Relaxed structures: Pm-3n V3Sn(110) on Pm-3m KTaO3(110)

2 cells of V3Sn(110) on 3 of KTaO3(110), with [1-10] along [1-11]; the film is strained by −1.0% and −1.0% in the plane and +1.4% along its normal. The learned potential PET-MAD placed the film on the substrate, for up to three pairs of terminations. DFT then relaxed up to 6 Å on each side of the interface, with the rest of the substrate held and the rest of the film rigid, and the same atoms of each slab alone.

The interface (21 K, 63 O, 16 Sn, 21 Ta and 48 V atoms), relaxed in r2SCAN+rVV10:
169
Lattice="3.982 5.6315 0 -7.9641 5.6315 0 0 0 48" pbc="T T F"
O -1.989 3.974 7.306
O 1.993 3.974 7.306
O -1.989 9.606 7.306
K -3.984 5.551 8.072
K -0.002 5.551 8.072
K -3.984 11.183 8.072
O 0 2.581 8.661
Ta -1.999 2.902 8.741
Ta 1.983 2.902 8.741
O -3.982 8.213 8.661
O 0 8.213 8.661
Ta -1.999 8.534 8.741
O -5.972 6.767 9.856
O -1.99 6.767 9.856
O 1.992 6.767 9.856
O -1.994 4.091 10.143
O 1.988 4.091 10.143
O -1.994 9.723 10.143
Ta -5.974 5.68 11.429
Ta -1.992 5.68 11.429
Ta 1.99 5.68 11.429
K -3.984 2.818 11.483
K -0.002 2.818 11.483
O -3.982 5.622 11.467
O 0 5.622 11.467
K -3.984 8.449 11.483
O -3.982 11.254 11.467
O -1.991 1.408 12.844
O -5.973 4.224 12.844
O -1.991 4.224 12.844
O 1.991 4.224 12.844
O -5.973 7.039 12.844
O -1.991 7.039 12.844
K 0 0 14.252
O -3.982 2.816 14.252
Ta -1.991 2.816 14.252
O 0 2.816 14.252
Ta 1.991 2.816 14.252
K -3.982 5.631 14.252
K 0 5.631 14.252
O -3.982 8.447 14.252
Ta -1.991 8.447 14.252
O -1.991 1.408 15.66
O -5.973 4.224 15.66
O -1.991 4.224 15.66
O 1.991 4.224 15.66
O -5.973 7.039 15.66
O -1.991 7.039 15.66
O 0 0 17.068
K -3.982 2.816 17.068
K 0 2.816 17.068
Ta -5.973 5.631 17.068
O -3.982 5.631 17.068
Ta -1.991 5.631 17.068
O 0 5.631 17.068
Ta 1.991 5.631 17.068
K -3.982 8.447 17.068
O -1.991 1.408 18.475
O -5.973 4.224 18.475
O -1.991 4.224 18.475
O 1.991 4.224 18.475
O -5.973 7.039 18.475
O -1.991 7.039 18.475
K 0 0 19.883
O -3.982 2.816 19.883
Ta -1.991 2.816 19.883
O 0 2.816 19.883
Ta 1.991 2.816 19.883
K -3.982 5.631 19.883
K 0 5.631 19.883
O -3.982 8.447 19.883
Ta -1.991 8.447 19.883
O -1.993 1.437 21.341
O -5.987 4.244 21.281
O -1.975 4.237 21.311
O 1.991 4.247 21.327
O -5.978 7.087 21.329
O -1.971 7.077 21.326
O -0.006 0.03 22.705
K 0.003 2.821 22.688
Ta -5.991 5.56 22.692
O -3.975 5.648 22.668
Ta 1.998 5.637 22.671
Ta -1.978 5.666 22.682
O 0.015 5.677 22.729
K -3.979 8.438 22.733
K -0.034 8.457 22.691
O -5.99 4.243 24.075
O -1.913 4.25 24.131
O -1.938 1.395 24.209
O 1.99 4.283 24.194
O -5.985 7.04 24.235
O -2.04 6.983 24.207
K -4.028 5.488 25.169
Ta -2.135 2.849 25.437
O 0 8.377 25.446
Ta 1.922 2.829 25.48
K 0.085 5.592 25.457
K -3.941 11.227 25.454
O -4.017 8.563 25.593
O -0.017 2.808 25.684
Ta -2.056 8.275 25.726
O -5.463 4.112 27.011
O -1.857 4.317 26.973
O 2.157 4.256 27.229
V -2.009 6.209 27.543
V -4.437 8.25 27.525
V -0.558 2.643 27.607
V -4.63 5.637 27.82
V -0.664 8.225 28.342
V 3.272 5.316 28.517
V 1.342 6.914 28.493
V -2.679 9.579 28.583
V 1.012 3.802 28.798
V -2.24 3.859 28.955
V -6.143 6.801 29.13
V -3.22 6.749 29.432
Sn -0.662 5.937 30.023
Sn -0.61 1.899 30.179
Sn -4.619 4.626 30.277
Sn -4.673 8.844 30.272
V -3.15 2.458 30.993
V -7.167 5.355 31.05
V 1.821 5.36 30.958
V -2.096 8.145 31.069
V -0.633 3.946 31.943
V -2.587 5.339 31.912
V 1.33 2.498 31.955
V -4.612 6.737 31.975
V -1.127 1.099 32.747
V -0.149 6.695 32.693
V -5.131 3.904 32.814
V -4.11 9.551 32.823
Sn 1.359 4.616 33.648
Sn -2.623 7.432 33.648
Sn -2.622 3.21 33.65
Sn -6.604 6.026 33.65
V -0.138 2.5 34.557
V -4.12 5.316 34.557
V -1.123 5.329 34.555
V -5.105 8.145 34.555
V 3.349 5.321 35.413
V 1.358 6.727 35.414
V -0.633 8.136 35.413
V -2.624 9.543 35.414
V -2.13 3.907 36.279
V 0.865 3.924 36.28
V -6.112 6.723 36.279
V -3.117 6.739 36.28
Sn -0.632 1.801 37.138
Sn -4.614 4.617 37.138
Sn -0.634 6.026 37.142
Sn -4.616 8.842 37.142
V -3.15 2.466 38.109
V -7.132 5.282 38.109
V 1.884 5.367 38.109
V -2.098 8.182 38.109
V 1.355 2.507 38.864
V -0.63 3.912 38.861
V -2.627 5.323 38.864
V -4.612 6.728 38.861
V -1.088 1.151 39.745
V -5.07 3.966 39.745
V -0.17 6.683 39.748
V -4.152 9.499 39.748
Sn -2.61 3.221 40.719
Sn 1.35 4.606 40.719
Sn -6.592 6.037 40.719
Sn -2.632 7.422 40.719

The strained slab of Pm-3n V3Sn(110) alone (16 Sn and 48 V atoms), relaxed in r2SCAN+rVV10:
64
Lattice="3.982 5.6315 0 -7.9641 5.6315 0 0 0 26.88" pbc="T T F"
V -0.238 2.441 6.853
V -4.224 5.26 6.853
V -1.086 5.471 6.863
V -5.066 8.286 6.863
V 3.323 5.391 7.766
V 1.35 6.784 7.765
V -0.66 8.205 7.765
V -2.631 9.6 7.764
V -2.137 3.984 8.134
V 0.83 3.957 8.147
V -6.119 6.8 8.137
V -3.152 6.773 8.147
Sn -0.597 1.94 9.43
Sn -4.578 4.755 9.43
Sn -0.703 6.013 9.427
Sn -4.685 8.83 9.427
V -3.177 2.514 10.274
V -7.159 5.331 10.274
V 1.875 5.435 10.255
V -2.107 8.251 10.255
V 1.343 2.566 11.211
V -0.654 3.978 11.211
V -2.639 5.382 11.211
V -4.636 6.793 11.211
V -1.139 1.175 11.995
V -5.121 3.991 11.995
V -0.155 6.79 11.989
V -4.137 9.606 11.989
Sn -2.641 3.275 12.894
Sn 1.341 4.681 12.892
Sn -6.623 6.09 12.894
Sn -2.641 7.497 12.892
V -0.157 2.565 13.801
V -4.139 5.381 13.801
V -1.142 5.394 13.8
V -5.124 8.209 13.8
V 3.331 5.385 14.657
V 1.34 6.792 14.658
V -0.651 8.201 14.657
V -2.642 9.608 14.658
V -2.149 3.972 15.523
V 0.847 3.988 15.524
V -6.131 6.788 15.523
V -3.135 6.804 15.524
Sn -0.651 1.866 16.382
Sn -4.633 4.681 16.382
Sn -0.652 6.091 16.386
Sn -4.634 8.907 16.386
V -3.169 2.531 17.353
V -7.151 5.346 17.353
V 1.866 5.431 17.353
V -2.116 8.247 17.353
V 1.336 2.572 18.108
V -0.648 3.977 18.105
V -2.646 5.388 18.108
V -4.63 6.793 18.105
V -1.107 1.215 18.989
V -5.089 4.031 18.989
V -0.189 6.748 18.992
V -4.171 9.564 18.992
Sn -2.628 3.286 19.964
Sn 1.332 4.671 19.963
Sn -6.61 6.102 19.964
Sn -2.65 7.487 19.963

The interface (21 K, 63 O, 16 Sn, 21 Ta and 48 V atoms), relaxed in r2SCAN+rVV10:
169
Lattice="3.982 5.6315 0 -7.9641 5.6315 0 0 0 48" pbc="T T F"
O -1.989 3.974 6.615
O 1.993 3.974 6.615
O -1.989 9.606 6.615
K -3.984 5.551 7.381
K -0.002 5.551 7.381
K -3.984 11.183 7.381
O 0 2.581 7.969
Ta -1.999 2.902 8.05
Ta 1.983 2.902 8.05
O -3.982 8.213 7.969
O 0 8.213 7.969
Ta -1.999 8.534 8.05
O -5.972 6.767 9.165
O -1.99 6.767 9.165
O 1.992 6.767 9.165
O -1.994 4.091 9.452
O 1.988 4.091 9.452
O -1.994 9.723 9.452
Ta -5.974 5.68 10.738
Ta -1.992 5.68 10.738
Ta 1.99 5.68 10.738
K -3.984 2.818 10.792
K -0.002 2.818 10.792
O -3.982 5.622 10.776
O 0 5.622 10.776
K -3.984 8.449 10.792
O -3.982 11.254 10.776
O -1.991 1.408 12.153
O -5.973 4.224 12.153
O -1.991 4.224 12.153
O 1.991 4.224 12.153
O -5.973 7.039 12.153
O -1.991 7.039 12.153
K 0 0 13.561
O -3.982 2.816 13.561
Ta -1.991 2.816 13.561
O 0 2.816 13.561
Ta 1.991 2.816 13.561
K -3.982 5.631 13.561
K 0 5.631 13.561
O -3.982 8.447 13.561
Ta -1.991 8.447 13.561
O -1.991 1.408 14.969
O -5.973 4.224 14.969
O -1.991 4.224 14.969
O 1.991 4.224 14.969
O -5.973 7.039 14.969
O -1.991 7.039 14.969
O 0 0 16.377
K -3.982 2.816 16.377
K 0 2.816 16.377
Ta -5.973 5.631 16.377
O -3.982 5.631 16.377
Ta -1.991 5.631 16.377
O 0 5.631 16.377
Ta 1.991 5.631 16.377
K -3.982 8.447 16.377
O -1.991 1.408 17.784
O -5.973 4.224 17.784
O -1.991 4.224 17.784
O 1.991 4.224 17.784
O -5.973 7.039 17.784
O -1.991 7.039 17.784
K 0 0 19.192
O -3.982 2.816 19.192
Ta -1.991 2.816 19.192
O 0 2.816 19.192
Ta 1.991 2.816 19.192
K -3.982 5.631 19.192
K 0 5.631 19.192
O -3.982 8.447 19.192
Ta -1.991 8.447 19.192
O -1.991 4.211 20.641
O 1.986 4.212 20.613
O 1.991 7.037 20.609
O -5.974 7.051 20.633
O -1.988 9.849 20.648
O -1.994 7.053 20.657
K 0.001 2.821 22.011
O -3.991 5.635 22.037
Ta -1.983 5.594 22.02
O 0.005 5.63 22.02
Ta 1.975 5.628 21.962
Ta -5.982 5.681 21.992
K -3.981 8.447 21.991
K 0.001 8.441 21.98
O -3.983 11.252 22.006
O 2.013 4.22 23.417
O 2.012 7.007 23.418
O -5.992 4.268 23.546
O -1.997 4.254 23.473
O -5.998 7.011 23.479
O -1.984 6.94 23.567
K -4.058 5.689 24.739
Ta -1.975 8.443 24.718
O 0.007 8.363 24.698
Ta -1.978 2.746 24.765
O 0.005 2.937 24.784
Ta 1.99 2.909 24.807
K 3.883 5.602 24.757
O -3.957 8.354 24.827
K 0.108 5.619 25.297
O -1.794 1.498 26.238
O 2.191 4.145 26.255
O -1.778 8.64 26.649
Sn -2.654 4.294 27.206
Sn -6.588 6.768 27.255
V -1.449 1.78 28.019
V -5.372 4.395 28.044
V 2.591 4.258 28.074
V -1.444 7.462 28.18
V -0.997 4.494 29.25
V 0.823 2.962 29.253
V -3.138 5.808 29.303
V -4.963 7.298 29.279
V -3.712 3.041 29.566
V -7.757 5.835 29.554
V 1.316 5.837 29.603
V -2.706 8.668 29.767
Sn -1.286 2.271 30.771
Sn -5.267 5.091 30.77
Sn -1.103 6.66 30.823
Sn -5.137 9.474 30.825
V 0.276 4.433 31.643
V -2.677 4.496 31.621
V -3.707 7.242 31.642
V -6.685 7.299 31.605
V 2.769 5.871 32.566
V 0.802 7.265 32.594
V -1.215 8.692 32.571
V -3.184 10.083 32.581
V -0.717 3.032 33.378
V -4.699 5.847 33.378
V -1.702 5.862 33.38
V -5.684 8.678 33.38
Sn -3.201 3.741 34.284
Sn 0.781 5.151 34.286
Sn -7.183 6.557 34.284
Sn -3.201 7.966 34.286
V -1.702 1.638 35.191
V -5.684 4.454 35.191
V -0.717 7.257 35.193
V -4.699 10.072 35.193
V 0.77 3.036 35.993
V -1.206 4.431 35.991
V -3.212 5.852 35.993
V -5.188 7.247 35.991
V -3.695 3.041 36.936
V -7.677 5.857 36.936
V 1.286 5.86 36.907
V -2.696 8.675 36.907
Sn -1.237 6.514 37.736
Sn -5.219 9.33 37.736
Sn -1.192 2.357 37.758
Sn -5.174 5.173 37.758
V 0.259 4.411 38.786
V -3.723 7.227 38.786
V -2.692 4.461 38.889
V -6.674 7.276 38.889
V 2.771 5.832 39.44
V 0.765 7.247 39.442
V -1.211 8.647 39.44
V -3.217 10.063 39.442
V -0.697 3.074 40.317
V -4.679 5.889 40.317
V -1.61 5.977 40.34
V -5.592 8.793 40.34
Sn 0.831 5.206 41.402
Sn -3.151 8.022 41.402

The strained slab of Pm-3n V3Sn(110) alone (16 Sn and 48 V atoms), relaxed in r2SCAN+rVV10:
64
Lattice="3.982 5.6315 0 -7.9641 5.6315 0 0 0 28" pbc="T T F"
Sn -3.091 3.93 6.865
Sn -7.073 6.746 6.864
V -1.529 1.912 7.903
V -5.511 4.728 7.903
V -0.672 7.38 7.95
V -4.654 10.197 7.949
V 0.759 3.14 8.813
V -1.152 4.495 8.815
V -3.224 5.956 8.813
V -5.135 7.31 8.816
V 1.299 5.941 9.303
V -2.683 8.756 9.304
V -3.706 3.085 9.446
V -7.688 5.901 9.445
Sn -1.239 2.35 10.531
Sn -5.221 5.165 10.531
Sn -1.179 6.658 10.512
Sn -5.161 9.474 10.512
V -2.682 4.533 11.378
V 0.279 4.494 11.364
V -6.664 7.349 11.378
V -3.704 7.311 11.364
V 2.769 5.908 12.283
V 0.781 7.312 12.283
V -1.213 8.723 12.283
V -3.201 10.128 12.283
V -0.718 3.084 13.094
V -4.7 5.9 13.094
V -1.703 5.914 13.095
V -5.685 8.73 13.095
Sn -3.202 3.794 14
Sn 0.78 5.203 14.002
Sn -7.184 6.609 14
Sn -3.202 8.018 14.002
V -1.703 1.69 14.907
V -5.685 4.506 14.907
V -0.718 7.309 14.909
V -4.7 10.124 14.909
V 0.77 3.088 15.709
V -1.207 4.483 15.707
V -3.212 5.904 15.709
V -5.189 7.299 15.707
V 1.285 5.912 16.622
V -2.697 8.728 16.622
V -3.696 3.093 16.652
V -7.678 5.909 16.652
Sn -1.193 2.409 17.474
Sn -5.175 5.225 17.474
Sn -1.238 6.566 17.452
Sn -5.22 9.382 17.452
V 0.259 4.463 18.502
V -3.723 7.279 18.502
V -2.693 4.513 18.605
V -6.675 7.329 18.605
V 2.77 5.884 19.156
V 0.765 7.3 19.158
V -1.212 8.7 19.156
V -3.217 10.115 19.158
V -0.698 3.126 20.033
V -4.68 5.941 20.033
V -1.611 6.029 20.056
V -5.593 8.845 20.056
Sn 0.83 5.259 21.118
Sn -3.152 8.074 21.118
